Relaxed point defects in Zn8TeSe4S3 (P3m1)

Each is one defect in a periodic cell, named by the atoms that it adds and removes. Nearby atoms may have rearranged, and its site needn't be the most stable one. Unless it was free, the lattice is the bulk crystal's, which may come from another functional.

Zn in place of one S atom (S20Se28Te7Zn57, charge -1, atomic moments summing to 0.5 μB), loosely relaxed in r2SCAN:
112
Lattice="-7.9374 -6.874 0 -9.9217 3.437 0 -1.9843 3.437 -26.0728" pbc="T T T"
Zn -9.962 -1.17 -26.039
Zn -15.935 2.26 -26.009
Zn -11.942 2.257 -26.018
Zn -7.997 2.261 -26.016
Zn -9.976 5.715 -26.023
Te -14.009 -1.171 -23.472
Te -4.056 2.187 -23.479
Te -9.992 -1.194 -23.41
Te -16.004 2.226 -23.381
Te -11.968 2.234 -23.394
Te -8.058 2.232 -23.387
Te -10.025 5.723 -23.398
Zn -12.024 -2.366 -22.46
Zn -13.975 1.121 -22.312
Zn -6.048 1.103 -22.318
Zn -11.987 4.536 -22.306
Zn -8.034 4.549 -22.321
Zn -8.064 -2.329 -22.162
Zn -10.02 1.066 -22.177
Se -12.219 -2.467 -20.067
Se -6.106 1.039 -19.9
Se -14.002 1.111 -19.889
Se -11.997 4.515 -19.888
Se -8.117 4.506 -19.902
Se -8.198 -2.294 -19.734
Se -10.046 0.947 -19.749
Zn -14.076 -1.198 -19.073
Zn -4.109 2.152 -19.067
Zn -17.976 -1.169 -18.981
Zn -6.104 -1.24 -18.987
Zn -11.972 2.23 -18.984
Zn -8.067 2.21 -18.99
Zn -10.463 -1.444 -18.747
S -13.914 -1.082 -16.755
Zn -11.819 -2.255 -16.658
S -17.8 -1.159 -16.657
S -5.804 -1.15 -16.674
S -3.985 2.232 -16.749
S -11.829 2.379 -16.662
S -7.804 2.394 -16.685
Zn -9.668 -1.01 -16.455
Zn -15.806 -2.244 -15.993
Zn -5.923 1.124 -15.992
Zn -13.751 1.189 -16.009
Zn -11.88 4.65 -16.003
Zn -7.728 -2.291 -15.893
Zn -9.77 1.307 -15.927
Se -11.751 -2.204 -13.785
Se -15.748 -2.246 -13.519
Se -13.782 1.194 -13.533
Se -5.851 1.191 -13.521
Se -1.899 1.214 -13.523
Se -7.785 -2.27 -13.42
Se -9.825 1.257 -13.438
Zn -13.702 -1.129 -12.765
Zn -9.843 -1.104 -12.754
Zn -3.871 2.438 -12.764
Zn -17.745 -1.137 -12.659
Zn -7.819 2.343 -12.655
Zn -11.833 2.363 -12.665
Zn -5.822 -1.099 -12.641
S -13.793 -1.107 -10.384
S -9.856 -1.106 -10.373
S -3.883 2.361 -10.382
S -7.853 -4.56 -10.312
S -5.86 -1.099 -10.3
S -11.84 2.34 -10.315
S -7.838 2.33 -10.308
Zn -15.768 -2.248 -9.659
Zn -11.824 -2.237 -9.659
Zn -7.869 -2.245 -9.684
Zn -9.843 1.185 -9.673
Zn -13.807 1.173 -9.648
Zn -5.844 1.205 -9.648
Zn -1.922 1.202 -9.649
Se -15.831 -2.261 -7.182
Se -11.871 -2.271 -7.183
Se -7.904 -2.262 -7.198
Se -13.853 1.16 -7.174
Se -9.885 1.168 -7.188
Se -5.904 1.175 -7.174
Se -1.958 1.172 -7.172
Zn -11.874 -4.558 -6.3
Zn -7.906 -4.558 -6.342
Zn -13.853 -1.131 -6.317
Zn -9.891 -1.13 -6.334
Zn -5.923 -1.13 -6.339
Zn -11.874 2.306 -6.327
Zn -7.906 2.312 -6.34
S -11.909 -4.577 -3.961
S -7.935 -4.581 -3.995
S -13.886 -1.144 -3.978
S -9.919 -1.147 -3.99
S -5.95 -1.144 -3.993
S -11.904 2.293 -3.98
S -7.94 2.297 -3.995
Zn -9.916 -5.721 -3.286
Zn -15.875 -2.284 -3.294
Zn -11.905 -2.28 -3.275
Zn -7.934 -2.288 -3.297
Zn -3.969 -2.288 -3.285
Zn -9.917 1.145 -3.292
Zn -5.965 1.146 -3.287
Se -9.961 -5.751 -0.826
Se -15.919 -2.311 -0.832
Se -11.951 -2.294 -0.814
Se -7.98 -2.314 -0.833
Se -4.033 -2.32 -0.823
Se -9.954 1.115 -0.828
Se -6.014 1.118 -0.824
Zn -11.967 -4.606 -0.005
Zn -2.034 -1.191 -0.011

Zn in place of one Se atom (S21Se27Te7Zn57, charge +2), loosely relaxed in r2SCAN:
112
Lattice="-7.9374 -6.874 0 -9.9217 3.437 0 -1.9843 3.437 -26.0728" pbc="T T T"
Zn -9.892 -1.384 -26.029
Zn -9.913 1.134 -25.157
Te -15.84 2.306 -23.461
Te -9.938 5.77 -23.474
Te -13.899 -1.154 -23.447
Te -9.926 -1.147 -23.415
Te -11.933 2.312 -23.416
Te -7.895 2.32 -23.416
Te -3.955 2.296 -23.441
Zn -11.958 -2.303 -22.269
Zn -7.863 -2.261 -22.3
Zn -13.92 1.098 -22.266
Zn -5.906 1.121 -22.268
Zn -11.873 4.645 -22.277
Zn -7.987 4.665 -22.278
Zn -9.908 1.199 -22.242
Se -11.909 -2.287 -19.876
Se -7.932 -2.282 -19.897
Se -13.888 1.143 -19.875
Se -5.956 1.148 -19.875
Se -9.92 1.152 -19.868
Se -11.902 4.59 -19.879
Se -7.943 4.592 -19.883
Zn -9.918 -1.155 -19.007
Zn -5.954 -1.152 -18.996
Zn -17.862 -1.139 -18.997
Zn -13.897 -1.15 -18.991
Zn -11.914 2.296 -18.999
Zn -7.935 2.301 -18.997
Zn -3.97 2.291 -19.001
S -17.86 -1.144 -16.69
S -13.888 -1.149 -16.684
S -9.914 -1.145 -16.7
S -5.95 -1.146 -16.688
S -11.904 2.29 -16.694
S -7.935 2.291 -16.691
S -3.961 2.292 -16.691
Zn -15.874 -2.288 -15.992
Zn -11.894 -2.287 -15.992
Zn -7.933 -2.286 -15.989
Zn -13.89 1.149 -15.989
Zn -9.917 1.148 -15.994
Zn -5.942 1.15 -15.994
Zn -11.901 4.584 -15.989
Se -15.878 -2.294 -13.547
Se -11.908 -2.295 -13.548
Se -7.945 -2.292 -13.542
Se -13.9 1.146 -13.544
Se -9.924 1.143 -13.548
Se -5.958 1.141 -13.549
Se -1.987 1.144 -13.544
Zn -17.864 -1.152 -12.703
Zn -13.895 -1.154 -12.709
Zn -9.932 -1.151 -12.7
Zn -5.967 -1.152 -12.695
Zn -11.913 2.284 -12.709
Zn -7.942 2.284 -12.708
Zn -3.976 2.282 -12.708
S -7.942 -4.584 -10.359
S -13.895 -1.153 -10.371
S -9.919 -1.153 -10.357
S -5.954 -1.153 -10.352
S -11.909 2.288 -10.371
S -7.943 2.289 -10.369
S -3.971 2.287 -10.371
Zn -15.875 -2.292 -9.703
Zn -11.909 -2.294 -9.707
Zn -7.932 -2.293 -9.701
Zn -13.881 1.137 -9.705
Zn -9.925 1.15 -9.706
Zn -1.992 1.145 -9.701
Zn -5.958 1.154 -9.707
Se -15.862 -2.299 -7.221
Se -11.918 -2.301 -7.225
Se -7.94 -2.295 -7.161
Se -13.88 1.132 -7.225
Se -2.003 1.136 -7.218
Se -9.92 1.163 -7.225
Se -5.962 1.158 -7.227
Zn -11.918 -4.589 -6.383
Zn -7.939 -4.643 -6.417
Zn -13.892 -1.153 -6.383
Zn -9.97 -1.122 -6.416
Zn -5.912 -1.128 -6.425
Zn -11.912 2.281 -6.386
Zn -7.943 2.288 -6.375
S -11.919 -4.593 -4.023
S -7.937 -4.602 -4.021
Zn -7.932 -2.288 -3.995
S -13.872 -1.151 -4.021
S -9.93 -1.135 -4.026
S -5.937 -1.141 -4.034
S -11.908 2.293 -4.02
S -7.944 2.303 -4.016
Zn -9.944 -5.725 -3.378
Zn -15.846 -2.277 -3.375
Zn -11.902 -2.314 -3.377
Zn -3.947 -2.307 -3.375
Zn -9.918 1.173 -3.367
Zn -5.973 1.161 -3.382
Se -9.929 -5.7 -0.884
Se -15.814 -2.267 -0.884
Se -11.846 -2.32 -0.888
Se -4.004 -2.291 -0.885
Se -9.93 1.146 -0.877
Se -5.972 1.121 -0.893
Zn -11.931 -4.596 0.001
Zn -13.817 -1.139 -0.013
Zn -9.963 -1.095 -0.012
Zn -5.909 -1.114 -0.016
Zn -2.016 -1.132 -0.009
Zn -7.938 2.29 -0.033

Zn in place of one Se atom (S21Se27Te7Zn57, charge -2), loosely relaxed in r2SCAN:
112
Lattice="-7.9374 -6.874 0 -9.9217 3.437 0 -1.9843 3.437 -26.0728" pbc="T T T"
Zn -11.164 2.623 -26.069
Zn -9.685 -1.133 -25.94
Zn -8.632 2.372 -25.871
Te -13.873 -1.166 -23.465
Te -15.854 2.256 -23.478
Te -3.955 2.253 -23.472
Te -9.912 5.696 -23.476
Te -11.883 2.258 -23.422
Te -9.897 -1.21 -23.285
Te -7.909 2.261 -23.311
Zn -13.88 1.127 -22.35
Zn -11.883 4.548 -22.354
Zn -11.93 -2.347 -22.331
Zn -7.878 -2.343 -22.323
Zn -9.923 1.132 -22.279
Zn -5.886 1.088 -22.335
Zn -7.926 4.597 -22.345
Se -11.926 -2.305 -19.863
Se -7.919 -2.307 -19.858
Se -13.895 1.134 -19.88
Se -5.943 1.122 -19.871
Se -11.904 4.585 -19.884
Se -7.937 4.583 -19.875
Se -9.928 1.137 -19.826
Zn -9.925 -1.172 -19.057
Zn -11.924 2.29 -19.052
Zn -7.928 2.281 -19.06
Zn -17.861 -1.163 -19.038
Zn -13.901 -1.152 -19.032
Zn -5.949 -1.165 -19.023
Zn -3.971 2.277 -19.045
S -17.86 -1.158 -16.686
S -13.888 -1.151 -16.681
S -9.918 -1.156 -16.693
S -5.953 -1.151 -16.675
S -11.912 2.287 -16.693
S -7.932 2.286 -16.698
S -3.965 2.283 -16.691
Zn -15.87 -2.298 -16.013
Zn -11.897 -2.294 -16.01
Zn -7.938 -2.298 -16.007
Zn -13.892 1.145 -16.007
Zn -9.921 1.145 -16.02
Zn -5.947 1.147 -16.011
Zn -11.904 4.577 -16.008
Se -9.929 1.143 -13.553
Se -15.88 -2.296 -13.55
Se -11.914 -2.296 -13.547
Se -7.945 -2.292 -13.543
Se -13.896 1.142 -13.546
Se -5.959 1.142 -13.549
Se -1.988 1.14 -13.546
Zn -17.864 -1.152 -12.688
Zn -13.901 -1.154 -12.688
Zn -9.935 -1.15 -12.687
Zn -5.96 -1.152 -12.686
Zn -11.915 2.282 -12.687
Zn -7.944 2.282 -12.691
Zn -3.975 2.279 -12.693
S -7.945 -4.593 -10.365
S -13.898 -1.154 -10.37
S -9.932 -1.144 -10.363
S -5.954 -1.15 -10.362
S -11.919 2.288 -10.368
S -7.941 2.288 -10.371
S -3.974 2.284 -10.375
Zn -11.915 -2.302 -9.652
Zn -9.931 1.164 -9.652
Zn -15.874 -2.295 -9.64
Zn -7.937 -2.294 -9.637
Zn -13.889 1.133 -9.642
Zn -1.998 1.143 -9.64
Zn -5.957 1.153 -9.64
Se -15.856 -2.297 -7.214
Se -11.94 -2.303 -7.227
Se -7.953 -2.306 -7.213
Se -13.895 1.132 -7.213
Se -2.021 1.131 -7.213
Se -9.936 1.197 -7.228
Se -5.961 1.167 -7.213
Zn -9.965 -1.115 -6.429
Zn -5.954 -1.135 -6.364
Zn -11.913 -4.579 -6.287
Zn -7.949 -4.648 -6.35
Zn -13.892 -1.146 -6.282
Zn -11.94 2.285 -6.286
Zn -7.944 2.291 -6.296
S -10.037 -1.024 -4.16
S -7.933 -4.655 -4.081
S -5.952 -1.09 -4.087
S -11.892 -4.544 -3.978
S -13.896 -1.136 -3.974
S -11.977 2.31 -3.979
S -7.931 2.279 -3.993
Zn -15.901 -2.285 -3.283
Zn -8.067 -2.134 -3.296
Zn -5.929 1.137 -3.269
Zn -9.964 1.184 -3.309
Zn -9.881 -5.7 -3.243
Zn -4.059 -2.26 -3.233
Zn -11.861 -2.234 -3.239
Zn -7.995 -2.655 -1.08
Se -10.041 1.299 -0.866
Se -9.828 -5.736 -0.793
Se -15.681 -2.355 -0.844
Se -4.315 -2.262 -0.788
Se -11.551 -2.162 -0.807
Se -5.866 1.133 -0.821
Zn -11.815 -4.489 -0.112
Zn -13.687 -1.126 -0.124
Zn -2.263 -1.144 -0.089
Zn -7.906 2.257 -0.113

Zn in place of one Se atom (S21Se27Te7Zn57, charge +1, atomic moments summing to 0.5 μB), loosely relaxed in r2SCAN:
112
Lattice="-7.9374 -6.874 0 -9.9217 3.437 0 -1.9843 3.437 -26.0728" pbc="T T T"
Zn -9.812 -1.298 -26.065
Zn -15.812 2.289 -26.056
Zn -4.046 2.354 -26.057
Zn -13.854 -1.082 -26.04
Zn -11.906 2.522 -26.035
Zn -7.782 2.471 -25.981
Zn -9.918 5.713 -26.049
Te -13.889 -1.178 -23.42
Te -9.923 -1.211 -23.41
Te -15.877 2.259 -23.437
Te -11.931 2.278 -23.423
Te -7.946 2.253 -23.419
Te -3.975 2.261 -23.437
Te -9.937 5.709 -23.436
Zn -11.917 -2.331 -22.273
Zn -7.929 -2.312 -22.279
Zn -13.908 1.113 -22.294
Zn -9.953 1.099 -22.321
Zn -5.934 1.104 -22.31
Zn -11.906 4.566 -22.306
Zn -7.958 4.576 -22.315
Se -11.921 -2.324 -19.862
Se -7.939 -2.327 -19.865
Se -13.902 1.114 -19.877
Se -9.93 1.114 -19.9
Se -5.959 1.113 -19.89
Se -11.913 4.553 -19.886
Se -7.944 4.551 -19.893
Zn -17.868 -1.192 -19.016
Zn -13.908 -1.179 -19.007
Zn -9.93 -1.179 -19.026
Zn -5.962 -1.177 -19.008
Zn -11.916 2.255 -19.03
Zn -7.946 2.254 -19.035
Zn -3.977 2.25 -19.015
S -17.865 -1.173 -16.691
S -13.895 -1.177 -16.683
S -9.919 -1.173 -16.696
S -5.951 -1.168 -16.684
S -11.91 2.265 -16.7
S -7.945 2.265 -16.704
S -3.972 2.261 -16.69
Zn -15.881 -2.317 -16
Zn -11.899 -2.317 -16.005
Zn -7.933 -2.312 -15.999
Zn -13.89 1.121 -15.999
Zn -9.927 1.124 -16.004
Zn -5.958 1.128 -16
Zn -11.906 4.559 -16
Se -15.877 -2.301 -13.542
Se -11.91 -2.302 -13.546
Se -7.946 -2.301 -13.541
Se -13.898 1.138 -13.541
Se -9.928 1.137 -13.544
Se -5.961 1.137 -13.542
Se -1.99 1.137 -13.542
Zn -17.864 -1.16 -12.7
Zn -13.895 -1.159 -12.699
Zn -9.933 -1.156 -12.697
Zn -5.966 -1.156 -12.695
Zn -11.914 2.279 -12.697
Zn -7.945 2.278 -12.697
Zn -3.976 2.277 -12.699
S -7.935 -4.57 -10.356
S -13.892 -1.143 -10.359
S -9.919 -1.138 -10.353
S -5.953 -1.141 -10.353
S -11.911 2.298 -10.359
S -7.941 2.296 -10.358
S -3.965 2.295 -10.359
Zn -15.873 -2.282 -9.685
Zn -11.902 -2.284 -9.692
Zn -7.931 -2.279 -9.683
Zn -13.887 1.151 -9.687
Zn -9.927 1.162 -9.684
Zn -5.952 1.161 -9.691
Zn -1.98 1.158 -9.686
Se -15.871 -2.268 -7.206
Se -11.913 -2.271 -7.215
Se -7.944 -2.27 -7.173
Se -13.886 1.162 -7.211
Se -9.925 1.18 -7.209
Se -5.952 1.177 -7.216
Se -1.991 1.164 -7.207
Zn -11.907 -4.561 -6.364
Zn -7.943 -4.598 -6.365
Zn -13.891 -1.127 -6.358
Zn -9.957 -1.106 -6.378
Zn -5.931 -1.11 -6.396
Zn -11.915 2.31 -6.358
Zn -7.939 2.309 -6.369
S -11.911 -4.557 -4.015
S -7.928 -4.575 -3.985
S -13.867 -1.121 -4.009
S -9.924 -1.102 -4
S -5.943 -1.111 -4.013
S -11.918 2.318 -4.01
S -7.94 2.322 -4.024
Zn -7.933 -2.264 -3.862
Zn -9.949 -5.705 -3.31
Zn -15.828 -2.268 -3.316
Zn -11.904 -2.281 -3.306
Zn -3.953 -2.279 -3.323
Zn -9.918 1.215 -3.326
Zn -5.965 1.197 -3.337
Se -9.914 -5.682 -0.853
Se -15.761 -2.336 -0.868
Se -4.03 -2.284 -0.856
Se -5.923 1.203 -0.869
Se -9.973 1.286 -0.872
Se -11.794 -2.238 -0.842
Zn -7.942 -2.336 -0.227

Zn in place of one Se atom (S21Se27Te7Zn57, charge -1, atomic moments summing to 0.5 μB), relaxed in r2SCAN:
112
Lattice="-7.9374 -6.874 0 -9.9217 3.437 0 -1.9843 3.437 -26.0728" pbc="T T T"
Zn -11.226 2.636 -25.921
Zn -8.618 2.558 -25.877
Te -13.876 -1.158 -23.452
Te -15.859 2.275 -23.467
Te -3.955 2.281 -23.46
Te -9.914 5.72 -23.459
Te -9.906 -1.156 -23.427
Te -11.892 2.276 -23.363
Te -7.909 2.275 -23.344
Zn -11.889 -2.297 -22.341
Zn -7.928 -2.296 -22.345
Zn -13.904 1.123 -22.329
Zn -9.901 1.137 -22.287
Zn -5.89 1.112 -22.326
Zn -11.889 4.582 -22.328
Zn -7.929 4.592 -22.327
Se -11.914 -2.299 -19.89
Se -7.931 -2.304 -19.894
Se -13.894 1.135 -19.884
Se -9.921 1.13 -19.851
Se -5.943 1.128 -19.883
Se -11.904 4.584 -19.882
Se -7.937 4.581 -19.88
Zn -9.921 -1.173 -19.051
Zn -11.913 2.283 -19.051
Zn -7.93 2.278 -19.054
Zn -17.861 -1.156 -19.039
Zn -13.893 -1.156 -19.037
Zn -5.959 -1.167 -19.04
Zn -3.97 2.285 -19.046
S -17.858 -1.157 -16.695
S -13.883 -1.156 -16.694
S -9.916 -1.158 -16.703
S -5.954 -1.154 -16.696
S -11.91 2.285 -16.701
S -7.935 2.284 -16.704
S -3.968 2.284 -16.7
Zn -15.868 -2.299 -16.011
Zn -11.893 -2.295 -16.006
Zn -7.935 -2.299 -16.005
Zn -13.892 1.142 -16.008
Zn -9.921 1.142 -16.014
Zn -5.949 1.143 -16.009
Zn -11.905 4.578 -16.007
Se -15.879 -2.297 -13.547
Se -11.913 -2.296 -13.545
Se -7.944 -2.293 -13.543
Se -13.898 1.143 -13.547
Se -9.928 1.142 -13.549
Se -5.958 1.14 -13.548
Se -1.989 1.14 -13.544
Zn -17.865 -1.154 -12.688
Zn -13.901 -1.153 -12.687
Zn -9.935 -1.151 -12.686
Zn -5.961 -1.152 -12.681
Zn -11.915 2.281 -12.686
Zn -7.944 2.28 -12.689
Zn -3.975 2.28 -12.689
S -7.946 -4.594 -10.357
S -13.892 -1.154 -10.361
S -5.955 -1.151 -10.351
S -9.926 -1.146 -10.354
S -11.916 2.285 -10.36
S -7.944 2.284 -10.36
S -3.975 2.288 -10.362
Zn -15.872 -2.295 -9.656
Zn -11.906 -2.295 -9.647
Zn -7.937 -2.297 -9.644
Zn -13.889 1.135 -9.65
Zn -1.999 1.141 -9.648
Zn -9.931 1.155 -9.647
Zn -5.957 1.151 -9.644
Se -15.843 -2.301 -7.214
Se -11.917 -2.302 -7.203
Se -7.951 -2.303 -7.201
Se -13.896 1.128 -7.204
Se -2.02 1.123 -7.206
Se -9.943 1.166 -7.204
Se -5.957 1.155 -7.201
Zn -7.94 -4.641 -6.404
Zn -9.948 -1.133 -6.36
Zn -5.954 -1.147 -6.362
Zn -11.914 -4.583 -6.296
Zn -13.879 -1.152 -6.291
Zn -11.939 2.277 -6.293
Zn -7.952 2.282 -6.33
S -7.923 -4.688 -4.105
S -9.928 -1.118 -4.061
S -5.956 -1.137 -4.057
S -11.897 -4.569 -3.973
S -13.872 -1.15 -3.968
S -11.944 2.27 -3.973
S -7.935 2.271 -4.01
Zn -7.949 -2.359 -3.376
Zn -9.901 -5.735 -3.298
Zn -15.864 -2.306 -3.307
Zn -9.929 1.144 -3.299
Zn -5.95 1.128 -3.303
Zn -11.851 -2.259 -3.232
Zn -4.026 -2.283 -3.232
Zn -7.974 -2.556 -1.027
Se -15.709 -2.296 -0.861
Se -9.919 -5.759 -0.842
Se -4.314 -2.233 -0.792
Se -11.568 -2.144 -0.79
Se -5.908 1.234 -0.845
Se -10.036 1.285 -0.845
Zn -11.839 -4.45 -0.057
Zn -13.699 -1.085 -0.078
Zn -7.954 2.327 -0.063
Zn -7.846 -4.697 -0.027
Zn -2.252 -1.164 -0.049

Zn in place of one Te atom (S21Se28Te6Zn57, charge +2), loosely relaxed in r2SCAN:
112
Lattice="-7.9374 -6.874 0 -9.9217 3.437 0 -1.9843 3.437 -26.0728" pbc="T T T"
Te -13.81 -1.191 -23.45
Te -12.009 2.174 -23.463
Te -7.958 2.193 -23.461
Te -15.979 2.371 -23.455
Te -3.863 2.361 -23.455
Te -9.891 5.763 -23.441
Zn -9.842 -0.994 -23.159
Zn -11.85 -2.271 -22.254
Zn -14.055 1.094 -22.287
Zn -5.873 1.231 -22.273
Zn -11.851 4.504 -22.327
Zn -7.901 4.524 -22.315
Zn -7.871 -2.338 -22.198
Zn -9.981 1.396 -22.163
Se -11.896 -2.29 -19.871
Se -13.916 1.139 -19.887
Se -5.943 1.157 -19.877
Se -11.897 4.566 -19.911
Se -7.934 4.577 -19.907
Se -7.952 -2.296 -19.835
Se -9.926 1.144 -19.825
Zn -17.866 -1.188 -18.985
Zn -13.905 -1.146 -18.99
Zn -5.948 -1.136 -18.98
Zn -11.943 2.295 -18.985
Zn -7.915 2.307 -18.981
Zn -3.945 2.271 -18.989
Zn -9.937 -1.166 -18.949
S -17.853 -1.155 -16.681
S -13.886 -1.15 -16.686
S -9.922 -1.149 -16.658
S -5.953 -1.146 -16.677
S -11.909 2.282 -16.682
S -7.931 2.288 -16.679
S -3.955 2.286 -16.683
Zn -15.864 -2.293 -15.958
Zn -7.931 -2.294 -15.95
Zn -13.893 1.145 -15.953
Zn -5.94 1.15 -15.955
Zn -11.896 4.575 -15.958
Zn -11.906 -2.296 -15.949
Zn -9.916 1.152 -15.95
Se -15.877 -2.294 -13.527
Se -11.909 -2.296 -13.52
Se -7.938 -2.294 -13.522
Se -13.895 1.139 -13.524
Se -9.922 1.145 -13.521
Se -5.95 1.144 -13.525
Se -1.981 1.138 -13.527
Zn -17.861 -1.153 -12.682
Zn -13.899 -1.157 -12.68
Zn -9.927 -1.151 -12.683
Zn -5.956 -1.15 -12.681
Zn -11.914 2.28 -12.682
Zn -7.935 2.285 -12.684
Zn -3.963 2.278 -12.684
S -9.918 -1.153 -10.35
S -7.937 2.29 -10.352
S -3.965 2.284 -10.352
S -7.936 -4.585 -10.35
S -13.892 -1.154 -10.349
S -5.952 -1.149 -10.35
S -11.905 2.291 -10.35
Zn -15.876 -2.291 -9.664
Zn -11.9 -2.294 -9.676
Zn -7.929 -2.293 -9.664
Zn -13.886 1.142 -9.682
Zn -9.92 1.145 -9.677
Zn -5.954 1.148 -9.672
Zn -1.98 1.151 -9.66
Se -15.878 -2.293 -7.184
Se -11.907 -2.292 -7.201
Se -7.935 -2.294 -7.186
Se -13.893 1.143 -7.205
Se -9.921 1.139 -7.203
Se -5.96 1.143 -7.199
Se -1.988 1.144 -7.181
Zn -11.921 -4.585 -6.373
Zn -7.942 -4.588 -6.36
Zn -9.927 -1.154 -6.372
Zn -13.89 -1.149 -6.375
Zn -5.949 -1.15 -6.372
Zn -11.909 2.274 -6.38
Zn -7.946 2.28 -6.368
S -11.92 -4.58 -4.011
S -7.94 -4.586 -3.969
S -13.891 -1.142 -4.012
S -9.93 -1.147 -4.007
S -5.947 -1.144 -4.008
S -11.903 2.279 -4.015
S -7.939 2.277 -4.007
Zn -9.955 -5.744 -3.404
Zn -15.847 -2.31 -3.391
Zn -11.915 -2.288 -3.374
Zn -7.934 -2.255 -3.392
Zn -3.962 -2.287 -3.374
Zn -9.921 1.144 -3.366
Zn -5.953 1.144 -3.358
Se -9.981 -5.758 -0.883
Se -15.845 -2.328 -0.864
Se -11.933 -2.295 -0.868
Se -3.962 -2.284 -0.868
Se -7.939 -2.243 -0.859
Se -9.923 1.132 -0.857
Se -5.958 1.147 -0.851
Zn -7.954 -4.594 -0.7
Zn -9.966 -1.162 -0.056
Zn -13.897 -1.126 -0.054
Zn -5.927 -1.143 -0.058
Zn -11.934 -4.568 -0.038
Zn -1.971 -1.172 -0.043
Zn -7.953 2.249 -0.023

Zn in place of one Te atom (S21Se28Te6Zn57, charge -2), loosely relaxed in r2SCAN:
112
Lattice="-7.9374 -6.874 0 -9.9217 3.437 0 -1.9843 3.437 -26.0728" pbc="T T T"
Zn -9.904 -1.19 -26.054
Zn -11.919 2.261 -26.054
Zn -9.907 5.698 -26.064
Zn -13.834 -1.191 -25.978
Zn -15.955 2.237 -25.99
Zn -7.994 2.232 -25.989
Zn -3.969 2.272 -25.973
Zn -9.576 -0.897 -23.806
Te -12.136 2.319 -23.458
Te -9.753 5.646 -23.454
Te -13.542 -1.242 -23.356
Te -8.196 2.123 -23.365
Te -16.318 2.205 -23.372
Te -3.945 2.481 -23.382
Zn -14.184 1.081 -22.494
Zn -5.945 1.152 -22.525
Zn -11.883 4.616 -22.463
Zn -7.711 4.466 -22.436
Zn -10.375 0.752 -22.264
Zn -8.658 -2.527 -22.218
Zn -11.04 -1.783 -22.144
Se -13.905 1.166 -19.959
Se -5.944 1.155 -19.962
Se -11.888 4.6 -19.948
Se -7.906 4.592 -19.935
Se -7.931 -2.287 -19.798
Se -11.87 -2.241 -19.826
Se -9.927 1.186 -19.804
Zn -17.843 -1.16 -19.069
Zn -13.887 -1.109 -19.078
Zn -5.933 -1.127 -19.073
Zn -11.933 2.313 -19.074
Zn -7.903 2.306 -19.077
Zn -3.962 2.301 -19.123
Zn -9.9 -1.114 -18.966
S -17.847 -1.166 -16.694
S -13.887 -1.13 -16.698
S -5.935 -1.127 -16.692
S -11.916 2.301 -16.695
S -7.91 2.305 -16.696
S -3.956 2.293 -16.727
S -9.902 -1.135 -16.616
Zn -15.854 -2.284 -16.024
Zn -11.9 -2.289 -16.045
Zn -7.907 -2.298 -16.039
Zn -13.889 1.159 -16.019
Zn -9.905 1.179 -16.042
Zn -5.931 1.162 -16.027
Zn -11.903 4.587 -16.032
Se -15.87 -2.289 -13.538
Se -11.909 -2.293 -13.55
Se -7.929 -2.291 -13.544
Se -13.888 1.149 -13.537
Se -5.948 1.147 -13.541
Se -9.919 1.156 -13.547
Se -1.982 1.151 -13.545
Zn -13.89 -1.151 -12.695
Zn -17.857 -1.146 -12.695
Zn -9.925 -1.147 -12.71
Zn -5.955 -1.147 -12.688
Zn -11.904 2.293 -12.697
Zn -7.936 2.287 -12.696
Zn -3.966 2.288 -12.695
S -7.933 -4.586 -10.354
S -13.888 -1.151 -10.357
S -9.917 -1.147 -10.364
S -5.949 -1.145 -10.351
S -11.902 2.292 -10.357
S -7.934 2.29 -10.356
S -3.964 2.29 -10.356
Zn -11.897 -2.288 -9.656
Zn -13.882 1.144 -9.664
Zn -9.918 1.148 -9.654
Zn -15.87 -2.291 -9.643
Zn -7.929 -2.291 -9.649
Zn -1.981 1.15 -9.643
Zn -5.949 1.152 -9.648
Se -15.869 -2.298 -7.194
Se -11.906 -2.299 -7.208
Se -7.937 -2.284 -7.201
Se -13.892 1.142 -7.214
Se -9.928 1.146 -7.205
Se -5.946 1.139 -7.203
Se -1.993 1.14 -7.194
Zn -11.915 -4.586 -6.306
Zn -7.941 -4.588 -6.337
Zn -5.944 -1.154 -6.32
Zn -13.882 -1.148 -6.326
Zn -9.936 -1.149 -6.327
Zn -11.918 2.277 -6.315
Zn -7.937 2.267 -6.328
S -11.911 -4.581 -3.998
S -7.928 -4.591 -4.032
S -9.949 -1.153 -4.017
S -5.93 -1.155 -4.009
S -13.877 -1.144 -4.015
S -7.929 2.245 -4.02
S -11.906 2.273 -4.003
Zn -9.916 -5.732 -3.293
Zn -15.851 -2.323 -3.328
Zn -7.94 -2.269 -3.314
Zn -9.922 1.133 -3.254
Zn -11.919 -2.298 -3.235
Zn -3.961 -2.301 -3.228
Zn -5.934 1.127 -3.24
Se -9.91 -5.767 -0.891
Se -15.867 -2.354 -0.94
Se -7.968 -2.289 -0.921
Se -11.947 -2.321 -0.796
Se -3.983 -2.322 -0.787
Se -9.931 1.13 -0.827
Se -5.912 1.104 -0.803
